Relaxed surfaces of K4W3Mo3O20 (P21)

Miller indices refer to the conventional cell with roughly a = 12.8 Å, b = 7.6 Å, c = 9.0 Å, beta = 90.1°. A slab's termination, or an adsorbate's site, needn't be the most stable one. Unless it was free, the lattice is the bulk crystal's, which may come from another functional.

A (21-1) slab (24 K, 18 Mo, 120 O and 18 W atoms), relaxed in r2SCAN+rVV10+U with the first 86 atoms held:
180
Lattice="11.7741 0 0 2.0295 17.2354 0 0 0 30.3848" pbc="T T F"
O 10.025 14.377 12.073
O 7.061 14.126 12.16
Mo 10.366 3.414 12.401
K 5.963 8.956 12.352
O 10.978 11.717 12.414
O 12.218 9.26 12.532
O 5.787 11.732 12.495
O 8.495 11.872 12.614
O 3.151 9.383 12.665
O 9.735 9.421 12.733
W 8.282 0.534 12.774
K 3.004 12.153 12.769
O 1.864 6.991 12.98
O 4.79 6.719 13.136
O 10.689 6.754 13.072
O 11.82 3.8 13.229
W 6.924 12.795 13.268
Mo 10.22 13.247 13.326
O 7.761 6.612 13.373
O 3.315 4.422 13.51
O 9.024 4.138 13.613
O 9.94 1.681 13.715
O 6.15 4.293 13.721
O 4.775 1.769 13.76
K 7.253 16.278 13.848
O 7.464 1.875 13.902
W 11.403 10.248 13.984
O 10.408 16.557 14.018
Mo 4.597 5.363 14.145
K 13.127 16.076 14.112
K 1.939 2.004 14.211
O 11.516 13.783 14.304
O 8.673 13.557 14.447
O 4.558 16.155 14.387
O 12.868 11.048 14.468
W 7.883 5.379 14.596
O 5.786 13.653 14.598
O 10.062 11.375 14.841
Mo 5.886 2.429 14.89
O 7.17 11.468 14.996
O 2.981 13.996 14.958
O 11.306 8.884 15.056
O 4.331 11.246 15.136
Mo 9.191 2.453 15.321
K 11.829 5.83 15.274
K 2.674 8.99 15.37
W 4.448 14.787 15.45
O 5.386 8.484 15.45
O 6.315 5.949 15.573
K 8.618 8.731 15.572
O 9.023 6.043 15.733
O 3.826 6.123 15.743
O 7.657 3.539 15.758
O 10.5 3.373 15.933
O 4.757 3.684 15.86
O 6.037 1.227 16.103
Mo 5.624 11.784 16.117
O 1.95 4.028 16.218
W 8.923 12.224 16.176
O 8.997 1.099 16.331
O 3.131 1.037 16.367
O 0.168 0.787 16.454
K 12.873 12.852 16.646
Mo 5.502 7.31 16.695
O 6.114 15.613 16.707
O 7.354 13.156 16.826
O 12.697 15.628 16.788
O 3.63 15.767 16.907
O 4.871 13.317 17.027
O 10.061 13.279 16.959
W 3.417 4.43 17.067
K 9.913 16.049 17.062
O 8.774 10.887 17.273
O 11.7 10.614 17.429
O 5.824 10.65 17.366
O 6.955 7.696 17.522
W 2.059 16.691 17.562
Mo 5.355 17.143 17.62
O 2.897 10.508 17.667
O 10.224 8.318 17.803
O 4.16 8.034 17.906
O 5.075 5.576 18.008
O 1.286 8.189 18.014
K 0.359 2.938 18.141
O 11.684 5.665 18.054
O 3.514 3.217 18.311
O 3.202 10.789 7.872
O 4.192 7.774 8.061
O 10.593 7.955 8.108
O 11.748 10.444 8.111
O 1.655 8.25 8.235
K 8.062 8.287 8.704
O 9.605 2.85 8.896
W 11.801 8.903 8.897
Mo 3.132 9.425 8.871
O 1.079 2.735 8.967
O 8.143 0.578 9.259
O 4.333 5.079 9.285
O 11.515 15.068 9.449
O 2.029 0.095 9.52
O 11.042 0.414 9.549
W 4.498 6.779 9.55
O 2.474 15.291 9.602
K 12.222 12.476 9.664
Mo 9.454 1.491 9.894
O 4.547 9.561 9.91
K 5.679 12.078 9.907
O 9.545 12.217 10.039
K 8.948 15.509 10.044
W 0.961 1.506 10.15
O 6.131 7.037 10.142
O 1.85 9.773 10.211
O 10.582 9.674 10.36
Mo 12.748 15.662 10.496
O 3.105 7.298 10.645
O 7.811 10.189 10.6
O 12.056 7.626 10.671
O 9.175 7.315 10.866
Mo 4.127 15.902 10.904
O 4.326 14.165 11.016
K 4.631 1.674 11.064
K 1.524 4.841 11.106
K 7.603 5.018 11.079
W 9.328 10.893 11.137
O 11.177 2.139 11.222
O 10.211 4.655 11.233
O 2.029 2.113 11.426
O 8.662 2.27 11.481
O 5.652 16.502 11.474
O 11.605 17.034 11.583
Mo 10.48 7.888 11.811
O 12.852 14.461 11.751
W 1.985 8.339 11.902
O 2.822 16.617 11.883
O 6.772 0.17 11.951
O 2.597 5.745 18.215
W 6.446 14.136 18.322
K 6.106 2.826 18.446
Mo 11.513 9.252 18.435
K 9.013 6.006 18.489
O 4.637 0.482 18.559
O 1.762 0.218 18.734
O 10.646 0.595 18.705
O 7.978 14.853 18.797
W 3.054 9.289 18.891
O 5.236 15.365 19.099
Mo 1.044 6.28 19.214
O 7.622 0.883 19.275
O 2.141 15.491 19.339
O 6.312 12.81 19.448
K 6.969 9.534 19.523
K 9.673 12.76 19.533
Mo 4.312 6.337 19.638
W 9.272 1.263 19.732
O 9.408 2.998 19.697
O 11.218 15.74 19.796
O 1.484 9.962 19.884
O 2.764 7.442 20.023
O 4.235 9.938 19.985
O 10.765 9.971 20.004
O 11.567 7.52 20.128
O 5.646 7.24 20.21
O 1.067 5.091 20.41
W 4.035 16.297 20.549
O 4.192 4.977 20.63
Mo 12.693 15.988 20.721
K 7.861 16.743 20.698
O 11.781 12.355 20.956
O 8.833 8.295 21.072
K 4.217 12.276 21.23
O 2.507 17.13 21.202
O 5.332 17.199 21.244
O 9.695 0.545 21.339
Mo 12.396 10.81 21.339
O 4.026 14.795 21.422
W 10.512 8.251 21.511
O 12.683 14.857 21.958
O 2.007 11.107 22.287
O 11.299 9.734 22.452
O 10.62 7.042 22.708

A (21-1) slab (40 K, 30 Mo, 200 O and 30 W atoms), relaxed in r2SCAN+rVV10+U with the first 88 atoms held:
300
Lattice="11.7741 0 0 2.0295 17.2354 0 0 0 38.9717" pbc="T T F"
O 3.131 1.037 16.367
O 0.168 0.787 16.454
K 12.873 12.852 16.646
Mo 5.502 7.31 16.695
O 6.114 15.613 16.707
O 7.354 13.156 16.826
O 12.697 15.628 16.788
O 3.63 15.767 16.907
O 4.871 13.317 17.027
O 10.061 13.279 16.959
W 3.417 4.43 17.067
K 9.913 16.049 17.062
O 8.774 10.887 17.273
O 11.7 10.614 17.429
O 5.824 10.65 17.366
O 6.955 7.696 17.522
W 2.059 16.691 17.562
Mo 5.355 17.143 17.62
O 2.897 10.508 17.667
O 10.224 8.318 17.803
O 4.16 8.034 17.906
O 5.075 5.576 18.008
O 1.286 8.189 18.014
K 0.359 2.938 18.141
O 11.684 5.665 18.054
O 2.6 5.771 18.195
O 3.514 3.217 18.311
W 6.538 14.144 18.277
K 6.233 2.737 18.405
Mo 11.507 9.259 18.439
K 8.849 5.899 18.504
O 4.622 0.443 18.598
O 1.779 0.217 18.74
O 9.439 2.816 18.68
O 8.003 14.944 18.761
O 10.666 0.314 18.892
W 3.018 9.275 18.889
O 5.198 15.27 19.135
Mo 1.022 6.325 19.184
O 7.861 0.656 19.251
O 6.441 12.78 19.35
O 2.306 15.364 19.289
O 11.241 15.141 19.43
Mo 4.327 6.349 19.614
K 6.964 9.725 19.567
W 9.328 1.448 19.743
O 12.295 12.38 19.744
K 9.584 12.885 19.663
O 1.45 9.845 19.866
K 3.754 12.627 19.865
O 4.159 9.939 20.026
O 10.736 10.019 20.036
O 2.793 7.435 20.052
O 5.636 7.269 20.227
O 11.667 7.58 20.154
O 1.173 5.123 20.397
Mo 12.534 15.68 20.41
O 8.86 7.923 20.512
W 4.059 16.12 20.47
O 4.133 4.995 20.625
O 7.077 4.683 20.747
O 10.04 4.933 20.66
K 8.008 16.748 20.939
O 10.994 2.274 21.001
Mo 12.411 11.206 20.988
O 5.803 2.288 21.082
O 2.489 17.052 21.119
O 8.51 2.428 21.2
O 5.196 17.175 21.252
O 11.78 17.213 21.32
K 3.019 2.709 21.356
W 10.327 8.326 21.361
O 3.909 14.783 21.567
O 6.836 14.51 21.723
O 12.734 14.546 21.659
O 2.091 11.592 21.816
W 6.94 3.351 21.855
Mo 10.236 3.803 21.913
O 9.807 14.404 21.96
O 5.36 12.214 22.097
O 11.069 11.93 22.2
O 11.985 9.472 22.301
O 6.82 9.56 22.347
O 8.195 12.085 22.308
K 7.269 6.834 22.434
O 9.509 9.667 22.489
W 11.418 0.804 22.571
O 10.423 7.113 22.605
O 3.642 9.991 8.07
O 11.917 10.174 8.14
O 10.704 7.671 8.378
O 1.687 7.822 8.476
K 8.063 8.159 8.847
O 4.245 7.084 8.917
O 1.131 2.717 9.002
O 9.778 2.925 9.001
W 11.935 8.709 9.067
O 8.219 0.671 9.242
K 11.792 5.161 9.16
Mo 3.289 8.821 9.254
O 2.03 0.054 9.438
O 11.499 15.077 9.454
O 2.457 15.232 9.532
O 11.075 0.413 9.6
K 12.223 12.373 9.61
Mo 9.527 1.522 9.946
K 5.454 11.68 9.909
O 9.61 12.164 10.007
K 8.918 15.554 10.05
W 1.035 1.465 10.179
O 1.85 9.503 10.302
O 10.584 9.61 10.404
O 4.886 4.77 10.495
O 4.531 9.125 10.471
Mo 12.783 15.618 10.469
W 4.723 6.492 10.625
O 7.811 10.182 10.564
O 6.373 7.071 10.656
O 4.43 14.152 10.844
Mo 4.202 15.882 10.815
O 9.18 7.21 10.942
O 12.006 7.507 10.906
O 2.891 7.056 11.065
W 9.339 10.856 11.113
K 4.725 1.977 11.157
K 7.694 4.859 11.199
O 11.288 2.116 11.324
O 2.14 1.959 11.441
O 10.321 4.642 11.367
O 5.697 16.515 11.407
O 8.735 2.268 11.519
O 11.63 17.013 11.611
O 12.864 14.411 11.725
O 2.861 16.548 11.803
O 6.813 0.232 11.944
Mo 10.402 7.885 11.936
O 9.955 14.386 12.09
W 1.894 8.174 12.21
O 7.019 14.156 12.211
O 10.945 11.708 12.424
Mo 10.514 3.373 12.505
O 5.73 11.737 12.5
O 8.465 11.898 12.543
O 12.103 9.27 12.599
K 6.205 9.007 12.724
W 8.328 0.523 12.778
O 4.788 6.544 12.774
O 3.049 9.33 12.812
O 9.608 9.433 12.784
K 2.948 12.211 12.934
W 6.918 12.782 13.25
O 10.596 6.839 13.259
Mo 10.183 13.238 13.319
O 11.877 3.79 13.436
O 7.749 6.606 13.436
O 3.393 4.326 13.545
O 1.708 7.125 13.576
O 9.059 4.134 13.714
O 6.148 4.29 13.72
O 9.943 1.678 13.766
O 4.768 1.757 13.806
K 7.295 16.271 13.822
O 7.469 1.899 13.958
W 11.363 10.268 14.034
K 13.059 15.984 14.047
Mo 4.614 5.341 14.108
O 10.35 16.577 14.06
K 1.922 1.91 14.173
O 11.468 13.776 14.311
O 8.632 13.543 14.447
O 4.624 16.113 14.354
O 12.823 11.077 14.521
W 7.925 5.364 14.644
O 5.762 13.612 14.611
O 10.005 11.4 14.829
Mo 5.91 2.405 14.918
O 2.984 14.01 14.947
O 7.143 11.44 14.987
O 11.253 8.934 15.137
O 4.3 11.229 15.156
K 11.82 5.826 15.332
Mo 9.172 2.464 15.369
O 5.381 8.476 15.437
K 2.611 8.988 15.462
W 4.461 14.784 15.457
O 6.289 5.948 15.569
O 3.826 6.134 15.644
K 8.626 8.725 15.607
O 7.632 3.559 15.819
O 4.761 3.724 15.849
O 9.011 6.067 15.805
O 10.476 3.368 16.009
Mo 5.61 11.775 16.109
O 6.015 1.228 16.155
O 1.955 4.028 16.219
W 8.91 12.234 16.185
O 8.961 1.103 16.369
K 1.415 6.595 22.62
K 3.985 9.786 22.74
Mo 6.638 13.156 22.732
O 11.539 4.346 22.879
O 4.628 6.662 22.892
O 1.121 1.595 23.043
O 8.698 4.123 23.046
O 5.85 4.184 23.199
W 9.916 13.178 23.182
O 10.092 1.947 23.425
O 3.041 4.524 23.485
Mo 7.905 10.238 23.479
O 7.215 2.02 23.599
O 4.384 1.789 23.745
O 13.35 16.681 23.65
K 2.116 13.641 23.839
Mo 11.231 10.248 23.905
K 4.745 16.78 23.942
W 4.496 5.332 23.996
O 7.441 16.241 24.085
K 10.618 16.544 24.116
O 8.353 13.717 24.165
O 9.727 11.327 24.341
O 11.062 13.836 24.318
O 5.853 13.914 24.323
O 2.347 8.456 24.438
O 12.493 11.228 24.433
O 6.783 11.483 24.423
Mo 5.673 2.328 24.737
O 5.291 8.758 24.747
O 8.128 9.029 24.672
O 3.95 11.813 24.672
W 8.931 2.784 24.794
K 1.215 3.411 25.103
O 6.219 6.145 25.239
O 11.057 9.054 25.224
O 0.997 6.294 25.299
K 9.729 6.582 25.34
Mo 7.531 15.064 25.33
O 3.724 6.329 25.42
O 7.37 3.642 25.528
O 10.095 3.849 25.546
O 4.908 3.878 25.598
W 5.356 12.216 25.588
O 8.841 1.404 25.83
W 2.183 7.45 25.842
O 5.881 1.183 25.976
O 11.701 1.282 26.12
Mo 5.454 7.712 26.077
O 9.006 15.404 26.149
O 2.904 0.951 26.219
O 12.173 16.207 26.356
O 6.201 15.787 26.529
O 7.068 13.327 26.583
O 1.914 13.498 26.58
O 3.24 16.041 26.743
O 5.492 10.959 26.78
O 4.57 13.523 26.752
W 6.434 4.703 26.932
O 1.209 8.642 26.938
K 8.129 10.771 26.972
K 11.068 13.722 27.014
O 3.864 8.126 27.091
O 6.708 8.353 27.051
Mo 13.455 17.113 27.055
O 7.962 5.413 27.447
O 9.515 8.618 27.419
W 11.167 9.2 27.419
O 10.991 10.927 27.446
W 5.078 17.06 27.527
O 5.223 5.99 27.619
O 11.331 6.647 27.686
O 2.228 6.218 27.801
Mo 3.005 14.096 27.755
K 7.029 0.079 28.132
O 6.174 3.44 28.094
K 10.271 4.168 28.163
Mo 6.293 14.064 28.202
O 4.264 0.5 28.566
O 1.552 0.592 28.555
O 4.787 15.206 28.602
O 10.779 0.499 28.675
O 13.477 15.252 28.698
O 7.634 14.898 28.846
Mo 0.84 6.969 28.871
W 3.95 6.927 28.967
K 4.031 10.406 28.961
O 3.042 12.916 28.98
O 11.69 8.747 29.143
O 6.073 12.652 29.133
K 7.832 7.456 29.163
O 2.489 7.935 29.565
O 5.22 7.965 29.584
K 4.085 2.932 29.752
O 11.814 2.866 29.756
O 10.831 16.111 29.783
O 3.959 5.524 29.986
Mo 0.67 1.308 30.051
O 12.26 5.917 30.143
W 12.522 15.985 30.144
O 2.036 1.582 31.032
O 11.358 0.169 31.107
O 12.635 14.732 31.297

A (211) slab (24 K, 18 Mo, 120 O and 18 W atoms), relaxed in r2SCAN+rVV10+U with the first 84 atoms held:
180
Lattice="11.7741 0 0 -2.0608 17.253 0 0 0 30.3615" pbc="T T F"
O 1.157 0.017 12.175
O 5.059 2.438 12.398
K 0.039 5.184 12.388
W 4.478 10.792 12.373
O -0.105 2.401 12.49
O 6.299 4.898 12.536
O 2.584 2.271 12.609
O 9.007 4.748 12.645
O 3.81 4.746 12.725
W 2.387 13.668 12.743
K 8.833 1.975 12.767
O 7.746 7.151 12.985
O 4.775 7.398 13.068
O 10.673 7.464 13.098
O 5.943 10.387 13.216
Mo 4.311 0.914 13.321
Mo 1.006 1.34 13.255
O 1.849 7.579 13.325
O 9.18 9.74 13.477
O 3.137 10.046 13.577
O 0.245 9.902 13.685
O -1.138 12.416 13.708
O 4.053 12.496 13.686
O 1.569 12.311 13.858
K -0.708 15.123 13.898
Mo 5.486 3.911 13.998
O 2.498 14.857 14.003
Mo 10.473 8.816 14.107
K 5.192 15.406 14.074
K 7.853 12.184 14.153
O 5.62 0.392 14.295
O 2.777 0.582 14.444
O 8.347 15.263 14.367
O 6.94 3.125 14.461
O 11.651 0.494 14.598
W 1.998 8.799 14.551
O 4.144 2.775 14.834
W -0.001 11.748 14.84
O 8.844 0.171 14.974
O 1.27 2.682 14.999
O 5.37 5.263 15.047
O 10.209 2.904 15.107
K 5.948 8.391 15.22
K 8.602 5.165 15.305
Mo 3.295 11.733 15.296
O -0.484 5.693 15.407
K 2.658 5.392 15.543
O 0.429 8.242 15.54
W 8.25 16.617 15.456
O 3.135 8.121 15.676
O 9.72 8.057 15.72
O 1.747 10.648 15.711
O -1.14 10.506 15.822
O 4.591 10.812 15.923
Mo -0.283 2.362 16.104
O 0.136 12.979 16.059
W 3.003 1.916 16.164
O 7.83 10.181 16.197
O 3.099 13.089 16.3
O 8.966 13.13 16.358
O 6.006 13.369 16.464
K 6.948 1.284 16.677
W -0.387 6.891 16.662
O -1.866 15.791 16.687
O 1.435 0.997 16.825
O 4.743 15.753 16.779
O 4.143 0.847 16.934
O 7.433 15.623 16.898
O 10.72 0.845 17.014
W 9.297 9.767 17.032
K 1.908 15.328 17.056
O 2.881 3.25 17.274
O -0.09 3.497 17.357
O 5.808 3.563 17.387
O 1.078 6.486 17.505
Mo 5.855 14.692 17.544
O 8.758 3.678 17.614
Mo 9.16 14.266 17.61
O 4.316 5.84 17.766
O 10.047 6.146 17.866
O 7.155 6.001 17.974
O 5.772 8.516 17.997
O -0.811 8.595 17.975
K 6.201 11.222 18.187
O 9.051 3.356 7.877
O 5.811 3.738 8.11
O 4.686 6.219 8.121
O 10.054 6.35 8.073
O 7.519 5.896 8.244
K 2.141 5.813 8.733
O 3.714 11.355 8.848
Mo 9.002 4.704 8.9
Mo 5.89 5.269 8.87
O 6.954 11.476 8.912
O 2.25 13.616 9.242
O 10.176 9.043 9.259
O 3.619 16.381 9.417
Mo 10.355 7.367 9.535
O 5.145 13.798 9.521
O 7.921 14.094 9.501
O 6.364 16.146 9.588
K 6.301 1.725 9.749
K -0.195 2.087 9.889
O 10.432 4.546 9.911
Mo 3.57 12.705 9.855
O 3.61 1.935 10.03
K 1.067 15.96 9.975
O 0.2 7.129 10.122
W 6.86 12.684 10.117
O 7.72 4.346 10.214
O 4.651 4.477 10.354
W 4.841 15.752 10.483
O 1.881 3.961 10.621
O 8.961 6.818 10.622
O 6.154 6.522 10.676
O 3.272 6.841 10.847
Mo 7.958 15.537 10.895
K 1.761 9.115 11.003
K -1.259 12.541 11.041
O 10.233 0.011 11.068
W 3.412 3.26 11.137
K 7.344 9.286 11.088
O 4.342 9.529 11.195
O 5.291 12.061 11.188
O 7.927 12.046 11.375
O 2.789 11.927 11.458
O 9.482 14.922 11.451
O 3.691 14.412 11.556
O 4.934 16.985 11.736
Mo 4.569 6.259 11.806
O 6.632 14.783 11.836
W 7.839 5.807 11.896
O 0.885 14.05 11.927
O 2.027 17.028 12.081
O 8.481 8.449 18.177
O 9.422 10.989 18.245
Mo 0.517 0.023 18.336
Mo 5.618 4.925 18.389
K 3.116 8.152 18.44
K 0.221 11.388 18.396
O -1.296 13.703 18.549
O 4.682 13.565 18.706
O 7.598 13.943 18.731
W 8.939 4.888 18.84
O -0.024 16.56 18.792
O 9.026 16.036 19.081
W 6.925 7.908 19.172
O 1.68 13.354 19.238
O 5.94 15.926 19.324
O 0.352 1.328 19.443
K 3.926 1.119 19.54
K 1.12 4.623 19.45
Mo 10.19 7.846 19.608
O 3.398 11.193 19.734
W 3.307 12.933 19.739
O 7.369 4.213 19.836
O 3.242 15.764 19.764
O 10.111 4.227 19.931
O 4.894 4.244 19.991
O 8.62 6.75 19.975
O 5.683 6.696 20.105
O -0.273 6.922 20.191
O 6.943 9.16 20.337
W 7.813 15.11 20.53
O 10.084 9.208 20.596
K -0.158 14.643 20.707
Mo 4.709 15.463 20.695
O 5.895 1.848 20.976
O 2.933 5.939 21.005
O 9.104 14.205 21.236
O 6.28 14.295 21.192
K 10.002 1.909 21.277
W 6.481 3.436 21.315
O 3.709 13.699 21.33
O 7.823 16.624 21.385
W 4.6 5.993 21.483
O 4.728 16.591 21.933
O 7.877 3.185 22.299
O 5.376 4.513 22.434
O 4.681 7.214 22.666

A (211) slab (40 K, 30 Mo, 200 O and 30 W atoms), relaxed in r2SCAN+rVV10+U with the first 85 atoms held:
300
Lattice="11.7741 0 0 -2.0608 17.253 0 0 0 38.9396" pbc="T T F"
O 6.006 13.369 16.464
K 6.948 1.284 16.677
W -0.387 6.891 16.662
O -1.866 15.791 16.687
O 1.435 0.997 16.825
O 4.743 15.753 16.779
O 4.143 0.847 16.934
O 7.433 15.623 16.898
O 10.72 0.845 17.014
W 9.297 9.767 17.032
K 1.908 15.328 17.056
O 2.881 3.25 17.274
O -0.09 3.497 17.357
O 5.808 3.563 17.387
O 1.078 6.486 17.505
Mo 5.855 14.692 17.544
O 8.758 3.678 17.614
Mo 9.16 14.266 17.61
O 4.316 5.84 17.766
O 10.047 6.146 17.866
O 7.155 6.001 17.974
O 5.772 8.516 17.997
O -0.811 8.595 17.975
O 8.479 8.411 18.147
K 6.201 11.222 18.187
Mo 0.621 0.011 18.287
O 9.407 10.957 18.292
Mo 5.608 4.915 18.396
K 2.988 8.283 18.442
K 0.328 11.505 18.363
O -1.305 13.744 18.584
O 3.482 11.362 18.656
O 7.626 13.934 18.733
W 8.908 4.898 18.84
O 0.015 16.477 18.75
O 4.726 13.847 18.887
W 6.908 7.848 19.129
O 8.993 16.127 19.124
O 0.506 1.362 19.336
O 1.919 13.523 19.263
O 6.119 16.035 19.288
O 3.283 16.257 19.396
K 1.083 4.491 19.509
K 3.738 1.265 19.594
Mo 10.204 7.833 19.585
O 6.426 1.793 19.696
W 3.386 12.717 19.745
K 9.568 1.491 19.832
O 7.338 4.341 19.829
O 4.855 4.156 20.009
O 10.045 4.22 19.965
O 8.657 6.747 20
O 5.77 6.606 20.111
O -0.274 6.911 20.212
O 7.046 9.078 20.348
Mo 4.566 15.714 20.394
O 2.966 6.281 20.487
W 7.851 15.268 20.453
O 4.101 9.229 20.647
O 10.009 9.188 20.59
O 1.142 9.469 20.753
W 6.523 2.99 20.951
O 5.044 11.89 20.976
K 0.023 14.636 20.966
O -0.121 11.853 21.068
O 6.284 14.35 21.114
O 2.568 11.722 21.187
O 8.992 14.2 21.223
W 4.432 5.867 21.321
K 8.817 11.427 21.345
O 3.795 14.197 21.303
O 7.73 16.603 21.563
O 4.759 16.849 21.646
O -1.117 16.916 21.676
O 7.988 2.586 21.794
Mo 0.99 10.791 21.833
Mo 4.296 10.365 21.899
O 1.833 17.03 21.903
O 11.225 1.939 22.055
O 5.182 2.245 22.155
O 2.29 2.1 22.263
O 0.907 4.615 22.286
O 6.098 4.694 22.264
O 3.614 4.51 22.437
K 1.337 7.322 22.476
O 9.445 4.078 8.019
O 5.974 3.982 8.136
O 4.779 6.471 8.345
O 7.544 6.3 8.457
O 10.112 6.998 8.839
K 2.136 5.922 8.852
O 3.859 11.279 8.934
O 6.99 11.463 8.95
Mo 6.008 5.451 9.011
Mo 9.135 5.234 9.227
K 5.931 8.993 9.204
O 2.313 13.531 9.22
O 7.912 14.112 9.418
O 3.616 16.378 9.415
O 6.358 16.179 9.525
O 5.169 13.789 9.555
K 6.311 1.817 9.745
K 11.348 2.411 9.89
Mo 3.63 12.669 9.896
O 3.667 1.966 10.006
K 1.059 15.921 9.971
W 6.917 12.706 10.14
O 7.724 4.574 10.265
O 4.627 4.531 10.375
O 10.425 4.939 10.386
O -1.069 9.33 10.416
Mo 10.567 7.622 10.508
W 4.874 15.778 10.457
O 1.86 3.94 10.569
O 0.424 7.064 10.639
Mo 8.021 15.542 10.807
O 10.315 0.013 10.927
O 6.109 6.603 10.873
O 3.274 6.947 10.896
O 8.781 7.025 11.023
W 3.406 3.286 11.107
K 1.784 9.277 11.14
K -1.179 12.281 11.116
O 4.406 9.535 11.301
O 5.376 12.072 11.265
O 8.017 12.18 11.391
O 9.526 14.896 11.36
O 2.845 11.926 11.486
O 3.717 14.428 11.572
O 4.96 17.013 11.712
O 6.675 14.821 11.766
Mo 4.478 6.244 11.9
O 0.922 14.001 11.904
O 1.993 17.023 12.083
W 7.744 5.938 12.172
O -0.955 17.248 12.228
O 5.017 2.45 12.405
O -0.172 2.399 12.498
W 4.592 10.818 12.459
O 2.548 2.244 12.551
O 6.174 4.861 12.577
O 3.652 4.737 12.749
K 0.253 5.136 12.717
W 2.425 13.681 12.74
O 8.891 4.762 12.757
O 10.666 7.618 12.78
K 8.799 1.874 12.922
Mo 0.997 1.362 13.238
O 4.705 7.299 13.214
Mo 4.27 0.918 13.318
O 1.85 7.601 13.374
O 5.989 10.398 13.379
O 7.599 6.992 13.539
O 9.256 9.829 13.511
O 0.246 9.908 13.685
O 3.169 10.064 13.666
O -1.137 12.43 13.748
O 4.062 12.509 13.724
O 1.579 12.301 13.902
K -0.665 15.136 13.866
Mo 5.458 3.875 14.037
O 2.442 14.849 14.028
K 5.13 15.463 14.021
Mo 10.492 8.827 14.064
K 7.827 12.252 14.117
O 5.58 0.401 14.294
O 8.414 15.306 14.331
O 2.742 0.587 14.449
O 6.906 3.089 14.52
O 11.624 0.537 14.613
W 2.035 8.821 14.597
O 4.091 2.749 14.821
W 0.017 11.769 14.872
O 8.841 0.15 14.971
O 1.246 2.706 14.992
O 10.179 2.92 15.125
O 5.319 5.211 15.099
K 5.942 8.398 15.257
Mo 3.282 11.738 15.329
K 8.556 5.157 15.394
O -0.487 5.703 15.393
O 0.414 8.244 15.538
W 8.264 16.619 15.462
K 2.677 5.401 15.576
O 9.728 8.049 15.641
O 3.132 8.108 15.738
O -1.129 10.486 15.826
O 1.727 10.641 15.759
O 4.57 10.826 15.981
Mo 11.477 2.369 16.098
O 0.125 12.988 16.1
W 2.99 1.906 16.172
O 7.835 10.182 16.198
O 3.074 13.096 16.328
O 8.962 13.133 16.357
O 4.545 7.028 22.614
K 7.278 7.627 22.584
Mo 5.46 13.353 22.586
Mo 0.739 1.012 22.686
K 9.895 4.387 22.671
O 10.459 7.504 22.864
O 5.612 9.833 22.859
O 2.776 10.024 23.042
O 6.932 12.583 23.031
W 4.031 0.994 23.126
O -0.08 9.967 23.189
W 2.021 3.93 23.418
O 4.144 12.202 23.411
O 8.882 9.64 23.489
O 1.281 12.14 23.593
O 5.346 14.704 23.636
O 10.226 12.356 23.713
K 8.001 0.566 23.782
Mo 5.328 3.94 23.877
K 8.609 14.62 23.868
W 10.339 8.822 23.989
O -0.491 15.173 24.033
O 2.465 0.462 24.122
K 2.597 14.828 24.087
O -0.027 0.251 24.29
O 5.17 0.322 24.254
O 3.813 2.853 24.285
O 0.887 2.696 24.38
O 6.577 2.957 24.423
O 8.199 5.688 24.388
O 9.834 2.377 24.629
O 2.212 5.164 24.624
O 11.117 5.38 24.747
Mo -0.26 11.826 24.714
W 2.985 11.356 24.787
K 7.047 10.743 25.097
O 5.139 5.139 25.178
O 0.286 7.996 25.206
K 3.676 7.551 25.327
O 6.885 7.838 25.284
W -0.422 16.38 25.281
O 9.577 7.807 25.399
W 11.236 1.97 25.544
O 4.156 10.294 25.541
O 1.427 10.518 25.516
O -1.033 10.278 25.578
Mo 8.033 6.661 25.788
O 2.915 12.749 25.814
O -0.065 12.969 25.96
Mo -0.483 6.454 26.056
O 5.771 12.901 26.066
O 1.061 16.023 26.122
O 8.746 13.23 26.158
O 4.212 15.204 26.314
O 7.769 0.65 26.506
O 1.179 0.837 26.542
O -1.753 15.633 26.477
O 10.449 0.643 26.693
O 7.052 15.384 26.683
O 11.358 3.205 26.755
K 5.173 0.474 26.943
K 2.214 3.429 26.935
O 7.08 5.494 26.907
Mo 0.479 9.47 26.943
O 0.766 5.824 27.048
Mo 5.501 14.305 26.999
O 9.701 6.048 27.09
O 5.06 3.271 27.4
W 5.239 5 27.404
O 3.577 5.562 27.401
O 2.001 8.77 27.43
W 8.898 14.356 27.461
O 5.412 7.451 27.6
O -0.722 8.183 27.602
W 8.888 0.076 27.698
O 8.064 7.989 27.803
O 0.214 10.724 28.078
K 1.127 14.124 28.055
Mo 0.392 0.104 28.162
K 4.377 9.93 28.159
O 7.391 13.582 28.482
O 10.101 13.678 28.509
O 8.579 16.222 28.543
O 4.866 13.704 28.639
O 5.55 16.184 28.669
Mo 6.688 7.221 28.827
O -0.347 16.505 28.816
O 8.914 1.309 28.901
K 9.818 3.79 28.905
W 9.777 7.256 28.95
O 0.186 1.513 29.095
O 5.767 5.422 29.123
K 1.875 6.691 29.164
O -0.734 6.214 29.576
O 8.306 6.261 29.561
O 5.86 11.317 29.703
O 2.879 15.348 29.717
K 9.876 11.27 29.787
O 9.806 8.665 29.961
W 6.483 12.903 29.981
O 6.256 8.293 30.061
W 4.562 15.475 30.107
O 7.863 12.641 30.986
O 5.409 14.042 31.065
O 4.658 16.728 31.26
